Relaxed structures from a DFT study of the reaction CO2* → CO* + O* on Rh(211) precovered with 15.0 O per nm²

They can include metastable forms and reference structures, such as a clean host or a free molecule. Learned potentials proposed many of the starting structures, and made any amorphous part.

A slab (O16Rh72), relaxed in rev-vdW-DF2 with the first 36 atoms held:
88
Lattice="10.4379 0 0 -2.0876 10.227 0 0 0 25" pbc="T T F"
Rh 9.394 0.852 6
Rh 7.307 2.557 6
Rh 5.219 4.261 6
Rh 3.131 5.966 6
Rh 1.044 7.67 6
Rh -1.044 9.375 6
Rh 3.479 0 6.778
Rh 1.392 1.704 6.778
Rh -0.696 3.409 6.778
Rh 7.654 5.114 6.778
Rh 5.567 6.818 6.778
Rh 3.479 8.523 6.778
Rh 5.915 0.852 7.556
Rh 3.827 2.557 7.556
Rh 1.74 4.261 7.556
Rh -0.348 5.966 7.556
Rh 8.002 7.67 7.556
Rh 5.915 9.375 7.556
Rh 0 0 8.334
Rh 8.35 1.704 8.334
Rh 6.263 3.409 8.334
Rh 4.175 5.114 8.334
Rh 2.088 6.818 8.334
Rh 0 8.523 8.334
Rh 2.436 0.852 9.112
Rh 0.348 2.557 9.112
Rh 8.698 4.261 9.112
Rh 6.611 5.966 9.112
Rh 4.523 7.67 9.112
Rh 2.436 9.375 9.112
Rh 6.959 0 9.89
Rh 4.871 1.704 9.89
Rh 2.783 3.409 9.89
Rh 0.696 5.114 9.89
Rh -1.392 6.818 9.89
Rh 6.959 8.523 9.89
Rh 9.399 0.853 10.64
Rh 5.219 4.267 10.64
Rh 7.311 2.563 10.658
Rh 3.128 5.966 10.67
Rh 1.033 7.657 10.683
Rh -1.043 9.372 10.67
Rh 1.39 1.7 11.423
Rh -0.698 3.417 11.421
Rh 7.663 5.114 11.421
Rh 5.563 6.816 11.423
Rh 3.473 8.523 11.42
Rh 1.394 10.221 11.419
Rh 5.928 0.868 12.194
Rh 3.816 2.544 12.186
Rh 1.727 4.237 12.195
Rh -0.364 5.947 12.196
Rh 7.982 7.653 12.195
Rh 5.905 9.361 12.187
Rh 8.284 1.722 12.975
Rh 6.294 3.347 12.976
Rh 4.153 5.036 13.008
Rh 8.279 10.19 13.007
Rh 2.045 6.747 13.058
Rh -0.061 8.466 13.058
Rh 8.696 4.258 13.823
Rh 2.518 9.475 13.844
Rh 2.531 0.928 13.915
Rh 0.422 2.63 13.872
Rh 6.668 6.053 13.872
Rh 4.579 7.779 13.915
O 9.574 1.194 14.355
O 5.518 4.507 14.355
O 3.424 6.259 14.371
O 1.311 7.998 14.387
O -0.815 9.72 14.371
Rh 7.009 0.173 14.659
Rh 5.03 1.789 14.658
Rh 0.736 5.146 14.791
Rh -1.368 6.863 14.792
Rh 2.926 3.48 14.892
Rh 7 8.677 14.892
O -0.5 3.703 15.241
O 7.903 5.365 15.241
O 3.829 0.356 15.28
O 1.688 2.06 15.285
O 5.856 7.18 15.285
O 3.758 8.936 15.281
O 0.071 6.478 15.95
O 4.421 2.96 15.962
O 2.171 4.808 15.981
O 8.452 8.202 15.982
O 6.19 10.037 15.963
